Relaxed surfaces of BiSb3Al4 (P-43m)

Miller indices refer to the conventional cell with roughly a = 6.2 Å. A slab's termination, or an adsorbate's site, needn't be the most stable one. Unless it was free, the lattice is the bulk crystal's, which may come from another functional.

A (100) slab with N added as an adsorbate (16 Al, 4 Bi, 1 N and 12 Sb atoms, net moment 1 μB), relaxed in RPBE with the first 22 atoms held:
33
Lattice="6.3288 0 0 0 12.6576 0 0 0 27.1176" pbc="T T F"
Bi 5.548 12.373 5.848
Sb 3.423 10.171 5.948
Al 1.374 11.279 7.502
Al 4.507 1.6 7.743
Al 4.341 8.548 7.862
Al 2.613 3.642 8.063
Sb 3.214 6.285 8.952
Sb 0.064 3.133 9.06
Sb 0.104 9.523 9.189
Sb 2.96 0.009 9.281
Al 4.838 4.775 10.623
Al 1.692 7.862 10.66
Al 4.65 11.035 10.681
Al 1.511 1.64 10.827
Sb 3.207 3.184 12.281
Bi 0.105 6.31 12.279
Sb 3.121 9.513 12.336
Bi 6.223 12.639 12.339
Al 4.818 7.969 13.791
Al 1.679 4.706 13.936
Al 4.637 1.533 13.958
Al 1.491 11.104 13.994
Sb 6.249 3.158 15.406
Sb 3.323 6.33 15.381
Sb 0.038 9.394 15.523
Sb 3.111 0.006 15.621
Al 4.163 10.362 16.725
Al 1.979 2.178 16.779
Al 2.036 8.149 17.021
Al 4.84 4.808 17.065
N 3.134 9.351 17.692
Bi 0.786 5.931 18.459
Sb 2.877 3.743 18.733

A (100) slab with N added as an adsorbate (16 Al, 4 Bi, 1 N and 12 Sb atoms, net moment 0.3 μB), relaxed in RPBE with the first 22 atoms held:
33
Lattice="6.3288 0 0 0 12.6576 0 0 0 27.1176" pbc="T T F"
Bi 5.548 12.373 5.848
Sb 3.423 10.171 5.948
Al 1.374 11.279 7.502
Al 4.507 1.6 7.743
Al 4.341 8.548 7.862
Al 2.613 3.642 8.063
Sb 3.214 6.285 8.952
Sb 0.064 3.133 9.06
Sb 0.104 9.523 9.189
Sb 2.96 0.009 9.281
Al 4.838 4.775 10.623
Al 1.692 7.862 10.66
Al 4.65 11.035 10.681
Al 1.511 1.64 10.827
Sb 3.207 3.184 12.281
Bi 0.105 6.31 12.279
Sb 3.121 9.513 12.336
Bi 6.223 12.639 12.339
Al 4.818 7.969 13.791
Al 1.679 4.706 13.936
Al 4.637 1.533 13.958
Al 1.491 11.104 13.994
Sb 6.158 3.228 15.401
Sb 3.489 6.313 15.427
Sb 6.019 9.634 15.607
Al 3.265 9.634 15.746
Sb 3.101 12.627 15.66
N 2.707 8.027 16.437
Al 1.962 2.217 16.619
Al 1.001 7.666 16.944
Al 4.806 4.741 17.245
Sb 2.719 3.682 18.716
Bi 0.504 5.784 18.912

A (100) slab (16 Al, 4 Bi and 12 Sb atoms), relaxed in RPBE with the first 22 atoms held:
32
Lattice="6.3288 0 0 0 12.6576 0 0 0 27.1176" pbc="T T F"
Bi 5.548 12.373 5.848
Sb 3.423 10.171 5.948
Al 1.374 11.279 7.502
Al 4.507 1.6 7.743
Al 4.341 8.548 7.862
Al 2.613 3.642 8.063
Sb 3.214 6.285 8.952
Sb 0.064 3.133 9.06
Sb 0.104 9.523 9.189
Sb 2.96 0.009 9.281
Al 4.838 4.775 10.623
Al 1.692 7.862 10.66
Al 4.65 11.035 10.681
Al 1.511 1.64 10.827
Sb 3.207 3.184 12.281
Bi 0.105 6.31 12.279
Sb 3.121 9.513 12.336
Bi 6.223 12.639 12.339
Al 4.818 7.969 13.791
Al 1.679 4.706 13.936
Al 4.637 1.533 13.958
Al 1.491 11.104 13.994
Sb 3.37 6.339 15.338
Sb 6.226 3.198 15.428
Sb 6.266 9.462 15.557
Sb 3.107 12.622 15.664
Al 3.723 9.976 16.544
Al 1.984 2.223 16.764
Al 1.831 7.935 16.878
Al 4.956 4.952 17.116
Sb 2.906 3.848 18.671
Bi 0.783 6.049 18.771

A (110) slab (12 Al, 3 Bi and 9 Sb atoms), relaxed in r2SCAN+rVV10 with the first 8 atoms held:
24
Lattice="6.2015 0 0 0 8.7703 0 0 0 25.4503" pbc="T T F"
Sb 0 0 11.615
Al 4.632 2.165 11.615
Bi 0 4.385 11.615
Al 4.632 6.605 11.615
Al 1.57 0 13.78
Sb 3.101 2.193 13.808
Al 1.57 4.385 13.835
Sb 3.101 6.578 13.808
Bi 0.22 0 6.883
Sb 0.157 4.385 7.026
Al 5.1 2.194 7.793
Al 5.1 6.576 7.793
Al 1.529 4.385 9.324
Al 1.477 0 9.353
Sb 3.049 2.178 9.453
Sb 3.049 6.592 9.453
Bi 6.15 0 15.991
Sb 6.154 4.385 15.976
Al 4.57 2.23 16.066
Al 4.57 6.54 16.066
Al 2.058 0 17.671
Al 1.983 4.385 17.657
Sb 3.293 2.218 18.422
Sb 3.293 6.553 18.422

A (100) slab (24 Al, 6 Bi and 18 Sb atoms), relaxed in r2SCAN+rVV10:
48
Lattice="6.2015 0 0 0 12.403 0 0 0 33.0645" pbc="T T F"
Bi 5.452 12.149 7.077
Sb 3.359 9.994 7.17
Al 1.352 11.077 8.707
Al 4.389 1.596 8.917
Al 4.241 8.381 9.036
Al 2.511 3.592 9.185
Sb 3.113 6.16 10.1
Sb 0.054 3.077 10.229
Sb 0.112 9.321 10.337
Sb 2.918 0.011 10.467
Al 4.731 4.712 11.739
Al 1.61 7.67 11.802
Al 4.592 10.813 11.818
Al 1.478 1.607 11.975
Sb 3.137 3.184 13.361
Bi 0.029 6.197 13.432
Sb 3.095 9.249 13.392
Bi 6.105 12.39 13.458
Al 1.54 10.81 14.949
Al 4.577 1.61 14.983
Al 1.613 4.643 15.001
Al 4.644 7.772 14.985
Sb 3.051 0.009 16.481
Sb 6.201 3.103 16.496
Sb 3.138 6.21 16.541
Sb 6.189 9.305 16.526
Al 1.545 1.57 18.037
Al 1.612 7.812 18.039
Al 4.576 10.845 18.021
Al 4.649 4.608 18.073
Sb 3.093 3.047 19.63
Bi 0.084 6.189 19.564
Bi 6.16 12.399 19.59
Sb 3.051 9.386 19.661
Al 4.711 7.809 21.047
Al 4.579 1.468 21.22
Al 1.596 4.612 21.204
Al 1.458 10.913 21.283
Sb 3.271 6.213 22.555
Sb 6.076 3.119 22.685
Sb 6.135 9.279 22.793
Sb 3.076 12.362 22.922
Al 3.677 9.793 23.837
Al 1.948 2.179 23.986
Al 1.8 7.797 24.105
Al 4.836 4.875 24.315
Sb 2.83 3.793 25.852
Bi 0.736 5.948 25.945

A (311) slab (24 Al, 6 Bi and 18 Sb atoms), relaxed in r2SCAN+rVV10 with the first 16 atoms held:
48
Lattice="8.7703 0 0 4.3851 14.5438 0 0 0 24.3058" pbc="T T F"
Sb 2.193 5.95 10.97
Sb 6.578 5.95 10.97
Sb 4.385 13.222 10.97
Bi 8.77 13.222 10.97
Al 4.385 1.355 11.443
Al 6.605 8.586 11.42
Al 10.935 8.586 11.42
Al 8.77 1.306 11.466
Sb 2.193 1.983 12.839
Sb 6.578 1.983 12.839
Bi 4.385 9.255 12.839
Sb 8.77 9.255 12.839
Al 2.22 4.619 13.289
Al 6.55 4.619 13.289
Al 4.385 11.933 13.313
Al 8.77 11.883 13.336
Bi 5.128 6.486 6.952
Sb 7.309 13.776 7.044
Sb 8.143 6.534 7.074
Sb 10.244 13.75 7.067
Al 2.366 1.498 8.206
Al 6.421 1.481 8.216
Al 4.508 8.797 8.185
Al 8.65 8.827 8.199
Bi 8.778 2.629 8.993
Sb 10.972 9.878 9.009
Sb 4.394 2.852 9.166
Sb 6.568 10.107 9.155
Al 8.726 5.446 9.493
Al 4.427 5.527 9.507
Al 10.944 12.627 9.463
Al 6.589 12.776 9.478
Sb 10.989 12.655 14.643
Sb 4.4 5.34 14.654
Bi 8.741 5.351 14.689
Sb 6.555 12.629 14.65
Al 2.231 0.703 15.312
Al 6.596 0.763 15.257
Al 4.375 7.994 15.315
Al 8.801 8.037 15.323
Al 9.703 3.335 16.224
Al 3.523 3.372 16.217
Al 7.479 10.697 16.206
Al 10.087 10.716 16.2
Sb 8.761 1.006 16.779
Sb 6.564 8.359 16.796
Sb 10.999 8.387 16.836
Bi 4.467 1.002 16.953

A (210) slab (16 Al, 4 Bi and 12 Sb atoms), relaxed in r2SCAN+rVV10 with the first 13 atoms held:
32
Lattice="6.2015 0 0 0 13.867 0 0 0 26.2383" pbc="T T F"
Al 1.57 7.618 10.723
Bi 0 2.773 11.39
Sb 3.101 9.707 11.39
Al 4.632 4.879 12.092
Al 1.57 11.796 12.057
Sb 3.101 0 12.777
Sb 0 6.933 12.777
Al 1.57 2.071 13.496
Al 4.632 8.988 13.461
Sb 3.101 4.16 14.163
Bi 0 11.094 14.163
Al 1.57 6.249 14.831
Al 4.632 13.2 14.866
Sb 2.614 10.624 7.493
Bi 0.499 8.619 8.332
Sb 3.255 1.345 8.382
Al 1.945 12.896 8.617
Al 4.668 10.297 9.254
Al 2.14 3.316 9.777
Sb 3.312 5.674 9.905
Sb 6.027 12.472 10.14
Al 4.552 0.729 10.623
Sb 0.099 1.341 15.656
Sb 3.203 8.349 15.656
Al 4.655 3.391 16.175
Al 1.638 10.499 16.352
Al 2.624 1.564 16.686
Al 4.817 10.768 16.729
Al 5.325 7.639 17.14
Sb 3.081 12.694 17.093
Bi 0.271 5.236 17.237
Sb 0.191 9.678 18.464

A (310) slab (48 Al, 12 Bi and 36 Sb atoms), relaxed in r2SCAN+rVV10:
96
Lattice="12.403 0 0 0 19.6109 0 0 0 26.2511" pbc="T T F"
Sb 2.562 4.364 7.261
Sb 2.564 14.101 7.27
Bi 0.427 2.322 7.833
Bi 6.351 2.238 7.862
Sb 6.288 11.928 7.926
Sb 0.476 12.167 7.92
Al 5.352 9.559 8.395
Al 5.382 19.423 8.369
Al 1.868 6.38 8.746
Al 1.982 16.179 8.749
Sb 9.517 8.927 8.878
Sb 9.558 18.862 8.946
Al 7.154 7.841 9.012
Al 7.219 17.72 8.974
Al 4.45 3.765 9.127
Al 4.457 13.464 9.111
Sb 2.941 8.775 9.208
Sb 2.99 18.606 9.224
Al 11.319 3.679 9.612
Al 11.364 13.469 9.614
Al 7.832 10.811 9.85
Al 7.758 1.009 9.95
Al 1.462 1.08 10.13
Al 1.498 10.916 10.097
Bi 6.065 15.54 10.12
Sb 6.001 5.761 10.195
Bi 12.254 15.876 10.348
Sb 12.266 5.995 10.388
Sb 9.255 2.95 11.112
Al 10.63 8.011 11.098
Sb 9.289 12.733 11.095
Sb 3.06 2.907 11.245
Al 4.507 7.76 11.212
Al 4.558 17.587 11.219
Al 10.627 17.932 11.173
Sb 3.072 12.724 11.271
Sb 6.182 0.001 12.003
Bi 6.205 9.822 11.959
Sb 12.397 0.082 12.145
Al 7.683 4.905 12.091
Bi 12.371 9.869 12.114
Al 7.717 14.673 12.119
Al 1.514 4.887 12.234
Al 1.495 14.682 12.252
Sb 9.208 6.875 13.036
Al 4.612 1.878 13.119
Al 10.819 2.008 13.098
Al 10.813 11.85 13.132
Sb 9.22 16.681 13.054
Sb 3.007 6.853 13.215
Al 4.617 11.719 13.153
Sb 3.018 16.657 13.197
Al 7.716 8.841 14.017
Al 7.697 18.657 13.999
Bi 6.17 3.858 14.137
Sb 6.195 13.645 14.106
Al 1.515 18.666 14.132
Al 1.481 8.823 14.16
Sb 12.383 13.726 14.248
Bi 0.003 3.905 14.292
Sb 9.273 1.003 14.98
Al 10.709 5.968 15.039
Sb 9.261 10.821 15.006
Al 10.76 15.751 15.032
Sb 3.054 10.777 15.139
Al 4.425 15.406 15.078
Sb 3.087 0.994 15.156
Al 4.429 5.717 15.153
Sb 6.064 7.733 15.863
Bi 6.053 17.462 15.903
Sb 12.203 7.966 16.056
Al 7.664 12.648 16.121
Bi 12.266 17.798 16.131
Al 7.7 2.812 16.154
Al 1.557 12.719 16.301
Al 1.63 2.917 16.401
Al 5.162 0.258 16.637
Al 5.117 10.049 16.639
Sb 9.143 4.953 17.043
Sb 9.192 14.733 17.027
Al 10.659 0.263 17.141
Al 10.651 9.962 17.124
Al 0.952 5.887 17.239
Sb 3.356 14.477 17.305
Al 1.017 15.619 17.277
Sb 3.316 4.801 17.373
Al 8.069 7.347 17.505
Al 8.183 17.159 17.502
Al 11.554 4.169 17.856
Al 11.584 13.916 17.882
Sb 6.677 1.561 18.331
Sb 0.087 1.799 18.325
Bi 6.628 11.406 18.419
Bi 0.149 11.489 18.389
Sb 8.763 9.364 18.99
Sb 8.766 19.238 18.981
